Relaxed structures from a DFT study of C on Ga's site at the As core of the 30° Shockley partial in GaAs (F-43m)

They can include metastable forms and reference structures, such as a clean host or a free molecule. Learned potentials proposed many of the starting structures, and made any amorphous part.

The defect in the dipole's cell (As288CGa287, net moment 1 μB), relaxed in r2SCAN:
576
Lattice="21.4436 -19.6645 0.9696 20.3312 19.6645 -0.8532 0 0 16.0337" pbc="T T T"
As 12.497 9.401 -0.361
Ga 28.831 10.298 -0.282
As 17.192 6.116 -0.183
As 24.181 6.152 -0.151
Ga 19.515 6.933 -0.15
Ga 26.494 6.987 -0.205
As 19.494 9.389 -0.161
As 26.499 9.462 -0.204
Ga 14.832 10.213 -0.233
Ga 21.812 10.205 -0.154
As 14.86 12.674 -0.205
As 21.925 2.863 -0.073
Ga 17.248 3.659 -0.119
Ga 24.232 3.691 -0.099
As 21.822 12.66 -0.117
Ga 17.192 13.488 -0.13
Ga 24.136 13.475 -0.14
As 24.132 15.929 -0.062
Ga 15.185 0.36 0.049
Ga 22.03 0.407 0.043
As 17.251 15.944 -0.044
Ga 19.582 16.779 -0.014
As 12.94 -0.563 0.143
Ga 26.86 -2.857 0.234
Ga 12.945 -3.067 0.286
As 31.643 -3.586 0.393
Ga 31.624 -6.068 0.494
As 10.658 -4.172 0.59
As 8.634 -6.866 0.707
Ga 6.09 -2.904 0.749
C 10.477 -6.124 0.881
Ga 33.999 -2.805 0.86
As 6.143 -0.435 0.872
Ga 3.905 0.443 0.973
As 41.224 -0.423 1.102
Ga 38.934 0.414 1.159
As 4.224 2.883 1.202
As 34.161 -0.361 1.275
Ga 6.594 3.663 1.264
As 6.643 6.126 1.364
Ga 34.485 3.762 1.497
As 34.52 6.208 1.518
Ga 8.985 6.921 1.554
Ga 11.331 10.25 1.616
As 11.429 2.78 1.682
As 32.189 3.002 1.671
As 13.69 6.118 1.72
Ga 29.908 6.987 1.669
As 29.881 9.428 1.712
As 9.599 -0.679 1.782
Ga 13.741 3.659 1.797
Ga 27.679 3.682 1.847
As 27.621 6.14 1.791
Ga 16.018 6.939 1.805
As 16.004 9.397 1.784
As 22.976 9.393 1.843
Ga 18.33 10.211 1.84
Ga 25.288 10.21 1.805
As 25.28 12.658 1.847
As 18.433 2.854 1.909
As 25.383 2.858 1.909
Ga 20.747 3.671 1.918
As 20.686 6.124 1.861
Ga 23 6.941 1.852
As 18.347 12.668 1.877
Ga 20.669 13.487 1.898
As 23.219 -0.42 2.045
As 30.043 -0.406 1.953
Ga 25.519 0.404 2.006
As 20.708 15.943 1.984
Ga 23.021 16.775 1.971
As 16.272 -0.42 2.113
Ga 11.774 0.361 2.071
Ga 18.573 0.406 2.065
As 18.729 -16.786 2.201
Ga 21.041 -15.956 2.17
As 21.106 -13.501 2.241
Ga 14.049 -6.138 2.24
Ga 21.09 -6.138 2.246
As 21.039 -3.685 2.183
Ga 16.407 -2.868 2.206
Ga 23.353 -2.871 2.187
Ga 16.495 -12.662 2.297
Ga 23.426 -12.684 2.254
As 16.496 -10.214 2.314
As 23.449 -10.228 2.28
Ga 18.805 -9.404 2.274
Ga 25.775 -9.417 2.327
As 18.774 -6.952 2.253
As 25.766 -6.959 2.3
As 11.626 -6.854 2.325
As 14.107 -3.7 2.318
As 28.052 -3.679 2.281
Ga 30.372 -2.82 2.319
Ga 11.813 -9.366 2.368
Ga 28.093 -6.136 2.374
Ga 32.169 0.66 2.373
As 30.452 -10.265 2.481
As 32.796 -6.937 2.534
Ga 9.525 -3.049 2.464
Ga 7.247 -6.177 2.663
As 7.216 -3.744 2.717
Ga 35.138 -6.15 2.757
As 35.19 -3.691 2.842
Ga 7.503 0.387 2.759
Ga 37.546 -2.887 2.939
As 2.835 -0.424 2.982
Ga 0.549 0.421 3.038
As 37.788 -0.433 3.146
Ga 35.505 0.373 3.239
As 7.804 2.807 3.263
As 35.613 2.865 3.449
Ga 33.36 7.044 3.52
Ga 10.176 3.571 3.608
As 10.168 6.059 3.591
As 12.498 9.401 3.648
Ga 31.085 3.853 3.687
As 31.049 6.27 3.678
Ga 12.496 6.925 3.698
Ga 28.728 10.231 3.736
As 14.929 2.85 3.847
As 28.842 2.867 3.839
As 17.194 6.124 3.826
Ga 26.465 6.949 3.804
As 19.497 9.394 3.845
As 26.429 9.4 3.806
Ga 14.831 10.218 3.776
As 14.851 12.682 3.806
As 21.916 2.851 3.932
Ga 17.255 3.67 3.894
Ga 24.219 3.67 3.908
As 24.16 6.125 3.855
Ga 19.517 6.938 3.858
Ga 21.816 10.211 3.853
As 21.825 12.668 3.891
Ga 17.184 13.489 3.884
Ga 24.138 13.49 3.872
Ga 22.058 0.4 4.039
Ga 28.913 0.384 3.977
As 17.233 15.946 3.977
As 24.167 15.949 3.95
Ga 19.56 16.776 4.002
As 19.762 -0.421 4.06
As 26.628 -0.421 4.055
Ga 15.058 0.407 4.09
As 22.185 -16.782 4.168
Ga 17.576 -15.959 4.222
Ga 24.514 -15.952 4.181
Ga 17.569 -6.143 4.231
As 17.564 -3.691 4.207
As 24.529 -3.693 4.215
Ga 19.871 -2.874 4.177
Ga 26.848 -2.866 4.25
As 12.733 -0.437 4.206
As 17.637 -13.501 4.283
As 24.585 -13.498 4.262
Ga 19.947 -12.682 4.252
Ga 26.92 -12.693 4.325
As 19.962 -10.225 4.275
As 26.954 -10.23 4.344
Ga 15.329 -9.4 4.317
Ga 22.279 -9.411 4.278
As 15.235 -6.956 4.256
As 22.259 -6.957 4.257
Ga 24.582 -6.146 4.287
Ga 12.927 -2.882 4.314
As 13.007 -10.163 4.364
As 29.3 -6.936 4.405
As 31.66 -3.584 4.398
Ga 29.287 -9.411 4.456
Ga 10.631 -6.115 4.494
Ga 31.632 -6.067 4.499
As 10.622 -3.648 4.547
As 8.363 -6.986 4.651
Ga 6.145 -2.889 4.764
As 6.413 -0.433 4.838
Ga 34.041 -2.843 4.853
Ga 4.086 0.42 4.947
Ga 32.256 0.655 4.857
As 41.153 -0.424 5.132
Ga 38.865 0.417 5.201
As 4.248 2.875 5.202
As 34.379 -0.427 5.27
Ga 6.599 3.67 5.26
As 6.65 6.133 5.362
Ga 34.503 3.777 5.464
As 34.519 6.225 5.507
As 32.227 2.981 5.635
Ga 8.991 6.924 5.555
Ga 11.332 10.254 5.624
As 11.388 2.783 5.719
As 13.681 6.112 5.735
Ga 29.901 7.009 5.71
As 29.888 9.445 5.72
Ga 13.726 3.648 5.817
Ga 27.67 3.683 5.827
As 27.616 6.139 5.801
Ga 16.014 6.935 5.814
As 16.003 9.394 5.791
Ga 18.331 10.208 5.847
Ga 25.268 10.196 5.824
As 30.244 -0.348 5.946
As 18.44 2.856 5.916
As 25.374 2.854 5.919
Ga 20.751 3.67 5.927
As 20.683 6.122 5.87
Ga 22.995 6.933 5.86
As 22.961 9.386 5.856
As 25.248 12.646 5.872
As 18.349 12.664 5.883
Ga 20.669 13.487 5.906
Ga 18.595 0.407 6.04
Ga 25.481 0.4 6.045
As 20.712 15.943 5.984
Ga 23.024 16.783 5.97
As 16.303 -0.422 6.061
As 23.19 -0.425 6.072
As 18.714 -16.784 6.212
Ga 21.031 -15.954 6.181
As 21.101 -13.499 6.25
As 18.752 -6.949 6.244
Ga 21.075 -6.141 6.244
As 21.032 -3.688 6.196
Ga 16.407 -2.873 6.206
Ga 23.346 -2.876 6.198
Ga 16.497 -12.657 6.297
Ga 23.421 -12.677 6.264
As 16.489 -10.207 6.314
As 23.45 -10.221 6.286
Ga 18.8 -9.4 6.278
Ga 25.778 -9.41 6.335
As 25.775 -6.951 6.305
Ga 14.15 -6.162 6.311
As 14.115 -3.71 6.286
As 28.075 -3.66 6.285
Ga 30.401 -2.782 6.317
Ga 11.625 0.384 6.281
Ga 11.871 -9.434 6.416
As 11.856 -6.996 6.411
Ga 28.105 -6.123 6.38
As 30.455 -10.263 6.487
As 32.794 -6.934 6.546
Ga 7.212 -6.21 6.677
As 7.216 -3.77 6.742
Ga 9.51 -2.996 6.666
Ga 35.136 -6.147 6.778
As 35.175 -3.687 6.879
As 2.87 -0.415 6.925
Ga 37.525 -2.874 6.961
Ga 0.58 0.423 6.996
Ga 7.348 0.44 6.965
As 37.704 -0.412 7.202
As 9.513 -0.606 7.277
Ga 35.408 0.457 7.327
As 7.758 2.857 7.293
As 35.592 2.919 7.463
Ga 33.372 6.999 7.548
Ga 10.15 3.604 7.635
As 10.159 6.082 7.606
Ga 31.084 3.733 7.673
As 31.07 6.185 7.675
Ga 12.493 6.934 7.709
As 12.5 9.407 7.657
Ga 28.725 10.225 7.741
As 28.813 2.886 7.838
As 17.199 6.132 7.834
Ga 26.458 6.937 7.815
As 26.429 9.388 7.814
Ga 14.836 10.216 7.785
As 14.864 12.677 7.815
Ga 28.999 0.441 7.911
As 14.95 2.851 7.854
As 21.914 2.85 7.945
Ga 17.264 3.681 7.899
Ga 24.219 3.669 7.919
As 24.153 6.122 7.867
Ga 19.52 6.941 7.868
As 19.493 9.395 7.857
Ga 21.809 10.207 7.867
As 21.809 12.661 7.908
Ga 17.199 13.489 7.893
Ga 24.115 13.479 7.892
As 26.699 -0.411 8.031
As 17.25 15.946 7.975
As 24.134 15.933 7.958
Ga 19.579 16.778 8.007
As 19.724 -0.417 8.079
Ga 15.215 0.413 8.071
Ga 22.026 0.398 8.06
As 22.19 -16.781 8.168
Ga 17.576 -15.953 8.235
Ga 24.519 -15.953 8.181
As 17.558 -3.687 8.221
As 24.538 -3.687 8.22
Ga 19.863 -2.868 8.189
Ga 26.858 -2.859 8.25
As 12.97 -0.459 8.163
As 17.633 -13.496 8.29
As 24.587 -13.499 8.263
Ga 19.945 -12.678 8.26
Ga 26.923 -12.698 8.33
As 19.963 -10.222 8.278
Ga 15.336 -9.411 8.336
Ga 22.28 -9.408 8.285
As 15.312 -6.96 8.311
As 22.26 -6.953 8.256
Ga 17.616 -6.141 8.265
Ga 24.584 -6.143 8.289
Ga 12.986 -2.92 8.31
As 13.028 -10.218 8.415
As 26.953 -10.233 8.352
As 29.295 -6.938 8.414
As 31.643 -3.584 8.41
Ga 29.286 -9.414 8.464
Ga 10.729 -6.302 8.475
Ga 31.625 -6.067 8.51
As 10.755 -3.894 8.516
As 8.395 -7.007 8.636
Ga 6.095 -2.897 8.76
Ga 34 -2.802 8.877
As 6.138 -0.424 8.893
Ga 3.9 0.445 8.994
As 41.224 -0.422 9.121
Ga 38.934 0.416 9.176
As 4.218 2.887 9.221
As 34.163 -0.357 9.291
Ga 6.579 3.688 9.287
As 6.638 6.144 9.385
Ga 34.487 3.758 9.513
As 34.523 6.2 9.539
Ga 8.985 6.926 9.575
Ga 11.332 10.253 9.634
As 11.43 2.806 9.703
As 32.189 3.002 9.69
As 13.694 6.13 9.739
Ga 29.911 7.002 9.688
As 29.898 9.44 9.716
As 9.585 -0.625 9.801
Ga 13.746 3.673 9.817
As 27.625 6.137 9.808
Ga 16.023 6.946 9.824
As 16.008 9.403 9.804
Ga 25.278 10.202 9.83
As 18.435 2.856 9.927
As 25.383 2.856 9.927
Ga 20.747 3.671 9.937
Ga 27.68 3.68 9.866
As 20.683 6.123 9.88
Ga 22.996 6.937 9.873
As 22.968 9.39 9.865
Ga 18.335 10.215 9.861
As 18.356 12.671 9.903
As 25.278 12.653 9.871
Ga 20.682 13.487 9.933
As 30.042 -0.405 9.971
Ga 25.52 0.403 10.024
As 20.709 15.944 10.004
Ga 23.023 16.773 9.989
As 16.279 -0.419 10.128
As 23.219 -0.421 10.063
Ga 11.768 0.393 10.098
Ga 18.576 0.407 10.084
As 18.726 -16.784 10.217
Ga 21.038 -15.954 10.187
As 21.04 -3.686 10.201
Ga 16.407 -2.872 10.229
Ga 23.353 -2.872 10.204
As 21.102 -13.499 10.257
Ga 16.498 -12.669 10.311
Ga 23.424 -12.683 10.271
As 16.506 -10.222 10.324
As 23.446 -10.226 10.295
Ga 18.811 -9.405 10.288
Ga 25.773 -9.418 10.344
As 18.792 -6.953 10.265
As 25.762 -6.96 10.314
Ga 14.164 -6.169 10.334
Ga 21.101 -6.139 10.258
As 14.117 -3.712 10.322
As 28.05 -3.679 10.298
Ga 30.371 -2.819 10.336
Ga 28.09 -6.136 10.389
Ga 32.169 0.661 10.391
As 30.452 -10.261 10.5
Ga 11.888 -9.44 10.459
As 11.875 -7.005 10.483
Ga 9.559 -3.014 10.457
As 32.796 -6.935 10.552
Ga 7.25 -6.203 10.663
As 7.253 -3.759 10.701
Ga 35.138 -6.148 10.775
Ga 7.498 0.413 10.775
As 35.19 -3.689 10.86
Ga 37.545 -2.886 10.958
As 2.834 -0.425 11.004
Ga 0.549 0.422 11.058
As 37.789 -0.432 11.163
Ga 35.506 0.373 11.258
As 7.796 2.825 11.278
As 35.614 2.864 11.469
Ga 10.172 3.575 11.632
As 10.167 6.063 11.613
Ga 33.379 7.011 11.567
Ga 31.084 3.858 11.706
As 31.053 6.274 11.696
Ga 12.495 6.925 11.718
As 12.498 9.402 11.667
Ga 28.746 10.233 11.745
As 17.195 6.125 11.845
Ga 26.47 6.953 11.818
As 26.443 9.403 11.82
Ga 14.83 10.219 11.795
As 14.851 12.683 11.825
As 14.929 2.848 11.863
As 28.842 2.868 11.859
Ga 17.255 3.67 11.912
Ga 24.222 3.673 11.925
As 24.165 6.128 11.873
Ga 19.519 6.94 11.878
As 19.503 9.397 11.867
Ga 21.823 10.214 11.878
As 21.86 12.671 11.926
Ga 17.184 13.489 11.904
Ga 24.19 13.486 11.916
Ga 28.913 0.385 11.996
As 21.919 2.854 11.951
As 17.233 15.946 11.995
As 24.183 15.946 11.961
Ga 19.561 16.777 12.02
As 19.766 -0.418 12.079
As 26.628 -0.419 12.073
Ga 15.058 0.403 12.102
Ga 22.061 0.403 12.058
As 22.182 -16.78 12.186
Ga 17.576 -15.958 12.24
Ga 24.512 -15.951 12.201
As 17.574 -3.693 12.229
As 24.53 -3.692 12.232
Ga 19.875 -2.87 12.197
As 12.737 -0.449 12.214
As 17.636 -13.5 12.303
As 24.583 -13.497 12.281
Ga 19.946 -12.68 12.27
As 19.962 -10.224 12.295
Ga 15.354 -9.414 12.336
Ga 22.279 -9.41 12.297
As 15.344 -6.973 12.312
As 22.262 -6.955 12.277
Ga 17.636 -6.145 12.271
Ga 24.583 -6.147 12.305
Ga 12.94 -2.897 12.322
Ga 26.848 -2.865 12.267
Ga 26.918 -12.692 12.351
As 13.052 -10.22 12.438
As 26.951 -10.229 12.365
As 29.297 -6.935 12.422
As 31.659 -3.583 12.415
Ga 29.285 -9.41 12.475
Ga 10.758 -6.194 12.535
Ga 31.629 -6.067 12.516
As 10.649 -3.707 12.53
As 8.437 -6.987 12.632
Ga 6.165 -2.901 12.739
As 6.419 -0.444 12.843
Ga 34.039 -2.842 12.871
Ga 32.255 0.655 12.875
Ga 4.093 0.416 12.966
As 41.152 -0.423 13.15
Ga 38.864 0.418 13.22
As 4.251 2.872 13.219
As 34.379 -0.427 13.288
Ga 6.605 3.658 13.288
As 6.651 6.123 13.386
Ga 34.508 3.765 13.494
As 34.531 6.206 13.55
Ga 8.989 6.923 13.576
Ga 11.33 10.253 13.642
As 11.382 2.748 13.738
As 32.228 2.981 13.652
Ga 29.912 7.033 13.727
As 29.933 9.473 13.725
Ga 13.716 3.629 13.835
Ga 27.675 3.696 13.846
As 13.676 6.097 13.752
As 27.629 6.156 13.816
Ga 16.009 6.927 13.832
As 16.001 9.389 13.809
Ga 25.296 10.207 13.841
As 18.44 2.854 13.933
As 25.38 2.863 13.936
Ga 20.752 3.673 13.945
As 20.691 6.126 13.888
Ga 23.006 6.942 13.879
As 22.983 9.396 13.876
Ga 18.329 10.205 13.865
As 18.352 12.663 13.9
As 25.359 12.653 13.916
Ga 20.674 13.485 13.921
As 30.244 -0.349 13.964
As 20.718 15.942 13.999
Ga 23.033 16.781 13.98
As 16.301 -0.432 14.073
As 23.194 -0.42 14.09
Ga 18.592 0.405 14.057
Ga 25.484 0.407 14.063
As 18.714 -16.783 14.231
Ga 21.03 -15.953 14.2
As 21.038 -3.686 14.216
Ga 16.399 -2.883 14.223
Ga 23.35 -2.872 14.217
As 21.1 -13.498 14.269
Ga 16.501 -12.657 14.323
Ga 23.42 -12.676 14.283
As 16.497 -10.21 14.347
As 23.449 -10.22 14.306
Ga 18.806 -9.402 14.305
As 18.781 -6.95 14.289
As 25.774 -6.95 14.326
Ga 14.105 -6.217 14.286
Ga 21.093 -6.139 14.276
As 14.118 -3.754 14.286
As 28.075 -3.66 14.303
Ga 30.4 -2.783 14.334
Ga 11.62 0.334 14.296
Ga 25.777 -9.41 14.356
Ga 11.898 -9.32 14.419
Ga 28.103 -6.122 14.398
As 30.453 -10.264 14.505
As 11.809 -6.904 14.59
As 32.791 -6.935 14.562
Ga 7.359 -6.191 14.693
As 7.198 -3.771 14.746
Ga 9.526 -3.158 14.675
Ga 35.132 -6.147 14.794
As 35.174 -3.687 14.896
As 2.872 -0.417 14.94
Ga 37.525 -2.875 14.978
Ga 0.582 0.422 15.012
Ga 7.386 0.372 14.975
As 37.704 -0.414 15.219
As 9.541 -0.739 15.291
Ga 35.409 0.451 15.348
As 7.777 2.808 15.307
As 35.597 2.911 15.49
As 10.159 6.07 15.621
Ga 33.366 7.02 15.569
Ga 10.154 3.588 15.65
Ga 31.086 3.736 15.688
As 31.071 6.189 15.69
Ga 12.491 6.926 15.724
Ga 29 0.444 15.928
As 14.931 2.811 15.87
As 28.815 2.89 15.855
As 26.7 -0.408 16.048
As 19.727 -0.412 16.096
As 22.193 -16.782 16.185
Ga 24.522 -15.956 16.198
As 17.558 -3.686 16.237
As 24.54 -3.685 16.238
Ga 19.864 -2.865 16.205
Ga 17.577 -15.954 16.256
As 17.636 -13.497 16.314
As 24.588 -13.501 16.28
Ga 19.947 -12.679 16.282
Ga 26.925 -12.703 16.35
As 19.966 -10.224 16.304
Ga 22.282 -9.408 16.307
As 15.288 -6.95 16.313
As 22.266 -6.953 16.287
Ga 17.6 -6.14 16.289
Ga 24.589 -6.14 16.313
As 13.014 -10.191 16.418
As 26.953 -10.237 16.37
Ga 15.328 -9.398 16.361
As 29.295 -6.939 16.432
Ga 29.285 -9.414 16.482
